Relaxed structures from a DFT study of interstitial O in a stack of monoclinic HfO2(001) between TaC(001) electrodes

They can include metastable forms and reference structures, such as a clean host or a free molecule. Learned potentials proposed many of the starting structures, and made any amorphous part.

A periodic cell (C65Hf60O121Ta65), relaxed in r2SCAN:
311
Lattice="11.465 0 0 0.1213 11.555 0 0.0955 0.932 28.1631" pbc="T T T"
Ta 11.373 0.496 0.035
C 10.887 2.726 0.01
C 8.314 4.515 -0.003
Ta 3.386 5.704 0.031
Ta 7.92 6.674 0.044
C 10.086 7.165 0.022
Ta 0.923 7.597 0.013
Ta 5.165 8.562 0.029
Ta 9.789 9.425 -0.002
C 9.163 0.075 0.052
Ta 4.239 1.36 0.059
Ta 8.79 2.334 0.088
Ta 1.591 3.155 0.084
Ta 6.106 3.973 0.082
C 4.871 10.719 0.077
Ta 7.103 11.211 0.079
Ta 10.498 4.972 0.193
Ta 5.58 6.223 2.104
C 11.361 0.5 2.218
Ta 2.098 0.917 2.206
C 4.301 1.372 2.221
Ta 6.529 1.832 2.186
C 8.722 2.295 2.246
Ta 10.909 2.697 2.239
C 1.664 3.146 2.233
Ta 3.877 3.565 2.231
C 6.078 4.04 2.239
Ta 1.307 5.391 2.247
C 3.448 5.809 2.21
C 7.807 6.716 2.17
Ta 10.206 7.198 2.155
C 0.867 7.601 2.213
Ta 3.044 8.065 2.195
C 5.26 8.499 2.193
Ta 7.469 8.959 2.169
C 9.682 9.422 2.172
Ta 0.415 9.82 2.234
C 2.64 10.268 2.202
Ta 4.846 10.741 2.238
C 7.062 11.169 2.23
Ta 9.283 11.611 2.227
Ta 8.254 4.553 2.289
C 10.509 4.948 2.256
O 9.375 7.608 3.999
Ta 11.407 0.557 4.45
C 2.111 0.927 4.444
Ta 4.297 1.368 4.444
C 6.508 1.833 4.45
Ta 1.651 3.155 4.447
Ta 6.081 4.024 4.437
Ta 3.503 5.827 4.435
C 5.6 6.256 4.431
C 3.089 8.044 4.416
Ta 5.209 8.529 4.449
C 7.401 8.986 4.446
C 0.442 9.824 4.439
C 4.839 10.716 4.441
Ta 8.724 2.254 4.46
C 10.949 2.67 4.498
C 3.87 3.586 4.451
C 8.298 4.51 4.456
Ta 10.542 4.81 4.497
C 1.276 5.344 4.472
Ta 7.601 6.661 4.471
Ta 0.968 7.557 4.512
Ta 9.726 9.61 4.461
Ta 2.624 10.253 4.459
Ta 7.025 11.17 4.453
C 9.269 11.65 4.452
C 10.396 6.951 4.652
Ta 8.3 4.539 6.628
C 7.912 6.714 6.641
Ta 3.048 7.986 6.641
C 9.705 9.367 6.645
Ta 0.377 9.819 6.635
Ta 4.913 10.725 6.644
C 7.074 11.164 6.649
C 11.377 0.493 6.703
Ta 2.145 0.973 6.683
C 4.309 1.379 6.659
Ta 6.478 1.854 6.713
C 8.723 2.283 6.68
C 1.683 3.148 6.712
Ta 3.857 3.593 6.673
C 6.083 4.045 6.659
C 10.524 4.901 6.735
Ta 1.279 5.336 6.704
C 3.464 5.802 6.691
C 0.88 7.594 6.701
C 5.278 8.491 6.67
Ta 7.556 8.913 6.667
C 2.649 10.255 6.672
Ta 9.247 11.593 6.673
Ta 10.951 2.713 6.801
Ta 5.662 6.238 6.751
Ta 10.19 7.128 6.83
Ta 2.642 10.173 8.723
Ta 11.445 0.478 8.846
Ta 4.252 1.287 8.835
Ta 8.747 2.273 8.822
Ta 6.078 3.984 8.825
C 8.291 4.487 8.841
Ta 7.863 6.601 8.819
Ta 5.225 8.559 8.8
Ta 9.762 9.498 8.819
Ta 7.073 11.248 8.796
C 2.155 0.925 8.933
C 6.497 1.829 8.933
Ta 1.689 3.195 8.919
C 3.867 3.587 8.867
Ta 10.504 4.925 8.895
Ta 3.465 5.841 8.894
Ta 0.884 7.582 8.851
C 3.067 8.014 8.86
C 0.468 9.825 8.867
C 4.844 10.687 8.911
C 9.308 11.631 8.906
C 1.268 5.37 8.996
C 5.672 6.236 8.991
C 7.514 9.006 8.952
C 10.018 7.135 9.067
C 10.915 2.697 9.176
O 4.408 1.446 10.945
O 7.819 6.532 10.936
O 0.299 7.72 10.925
O 5.703 8.403 10.948
O 8.412 2.425 10.973
O 9.682 9.657 11.003
O 0.935 11.663 11
Hf 6.417 1.865 11.133
O 1.731 2.949 11.133
O 6.059 3.995 11.133
O 3.725 5.681 11.06
O 7.088 11.36 11.054
Hf 5.806 6.021 11.156
Hf 7.556 9.435 11.165
O 10.312 5.036 11.305
O 2.962 8.754 11.293
Hf 10.195 2.998 11.426
Hf 9.806 6.993 11.376
Hf 2.549 1.05 11.637
Hf 10.963 10.835 12.021
Hf 2.698 4.377 12.224
Hf 1.575 7.934 12.334
O 10.285 1.168 12.415
Hf 4.522 9.111 12.42
O 8.457 8.261 12.594
O 3.625 10.93 12.631
O 1.697 6.005 12.785
O 3.262 2.496 13.188
O 5.437 7.215 13.206
O 0.798 9.635 13.194
O 6.407 9.805 13.311
O 1.499 0.646 13.509
O 6.03 1.552 13.524
O 9.229 3.154 13.472
O 11.031 7.306 13.498
O 4.195 4.829 13.649
O 1.061 3.872 13.781
O 8.12 6.075 13.914
O 3.236 8.474 13.912
O 10.152 10.773 13.942
Hf 7.318 7.876 14.195
Hf 9.54 1.255 14.345
Hf 4.928 3.085 14.409
Hf 2.478 10.562 14.375
Hf 0.43 5.72 14.477
Hf 6.269 11.349 14.693
Hf 1.695 2.245 14.762
Hf 4.144 6.644 14.818
Hf 10.841 9.031 14.826
Hf 8.499 4.436 14.854
O 11.184 1.795 15.221
O 6.55 3.991 15.206
O 4.312 11.07 15.171
O 2.092 6.341 15.312
O 8.896 8.609 15.26
O 8.157 11.762 15.487
O 10.457 4.767 15.686
O 3.571 2.481 15.783
O 5.982 7.025 15.792
O 1.296 9.414 15.769
O 6.609 9.611 16.03
O 8.899 2.568 16.063
O 11.282 7.214 16.128
O 2.089 11.879 16.061
O 4.338 5.003 16.237
O 5.792 1.061 16.413
O 3.68 7.873 16.544
O 1.302 3.317 16.58
O 10.491 10.134 16.605
O 8.213 5.458 16.715
Hf 3.838 0.57 17.013
Hf 10.759 2.91 17.014
Hf 1.696 7.536 17.044
Hf 8.484 9.776 16.967
Hf 6.201 5.207 17.099
Hf 7.538 1.598 17.325
Hf 9.936 6.236 17.444
Hf 5.389 8.524 17.395
Hf 0.783 10.823 17.412
Hf 3.033 3.947 17.468
O 11.213 1.081 17.769
O 8.965 8.001 17.827
O 4.468 10.342 17.805
O 6.674 3.389 17.86
O 2.158 5.772 17.913
O 8.561 11.484 18.24
O 3.884 2.214 18.36
O 10.831 4.547 18.369
O 6.264 6.834 18.439
O 1.712 9.152 18.4
O 9.276 2.486 18.644
O 2.479 11.694 18.622
O 0.148 7.106 18.75
O 7.052 9.401 18.655
O 4.759 4.749 18.826
O 6.473 1.243 19.159
O 4.296 8.195 19.218
O 1.958 3.621 19.256
O 8.907 5.928 19.34
O 11.244 10.535 19.256
Hf 10.127 0.761 19.578
Hf 3.366 10.007 19.623
Hf 5.637 3.054 19.689
Hf 1.073 5.437 19.686
Hf 7.935 7.724 19.681
Hf 2.387 1.768 19.984
Hf 9.356 4.094 20.029
Hf 7.098 11.028 20.015
Hf 4.814 6.447 20.123
Hf 0.181 8.734 20.11
O 0.378 1.489 20.378
O 9.645 8.522 20.395
O 5.102 10.705 20.433
O 7.373 3.668 20.549
O 2.822 6.052 20.54
O 4.265 2.081 20.933
O 8.969 11.28 20.881
O 11.229 4.38 20.983
O 6.699 6.67 21.085
O 2.088 9.019 21.053
O 9.585 2.197 21.239
O 2.796 11.482 21.195
O 7.346 9.181 21.279
O 0.568 6.828 21.383
O 5.166 4.482 21.536
O 2.01 2.796 21.832
O 4.408 7.602 21.83
O 6.729 12.189 21.863
O 9.03 4.941 21.974
O 11.255 9.731 21.982
Hf 11.463 2.481 22.25
Hf 4.713 11.804 22.195
Hf 2.46 7.18 22.321
Hf 9.201 9.497 22.271
Hf 7.077 4.756 22.379
Hf 8.299 1.445 22.626
Hf 3.669 3.478 22.616
Hf 10.794 5.719 22.713
Hf 1.551 10.532 22.671
O 9.641 7.473 22.798
Hf 6.14 8.159 22.769
O 3.134 5.427 23.145
O 0.6 12.29 23.087
O 5.29 10.089 23.182
O 4.538 1.868 23.513
O 7.243 3.047 23.494
O 9.154 11.3 23.457
O 0.22 4.041 23.565
O 6.926 6.349 23.716
O 2.42 8.837 23.718
O 3.233 11.42 23.695
O 9.936 2.157 23.849
O 7.84 9.008 23.882
O 1.033 6.66 24.046
O 4.954 7.926 24.419
O 2.769 3.33 24.518
O 9.818 5.397 24.612
Hf 8.798 7.129 24.644
O 0.588 10.347 24.592
Hf 4.049 9.776 24.811
Hf 10.701 11.818 24.806
Hf 2.254 5.238 25.027
Hf 0.678 8.44 25.144
Hf 3.248 1.462 25.168
O 10.29 8.175 25.294
Hf 10.619 3.551 25.413
Hf 6.772 2.726 25.91
Hf 5.67 6.685 25.871
Hf 7.61 10.164 25.864
O 7.236 12.174 25.921
O 11.378 1.663 25.982
O 6.197 4.765 25.988
O 3.598 6.338 25.989
O 9.616 10.654 26.047
O 4.758 2.157 26.118
O 8.756 3.172 26.117
O 0.914 4.354 26.125
O 7.545 7.75 26.097
O 5.581 9.812 26.07
O 3.109 11.192 26.081
C 2.206 1.882 28.006
C 3.161 8.975 28.045
C 6.634 2.745 28.119
C 1.317 6.31 28.145
C 5.72 7.148 28.053
C 7.601 9.912 28.071
C 0.549 10.776 28.088
Ta 2.716 11.218 28.149
C 3.935 4.491 28.159
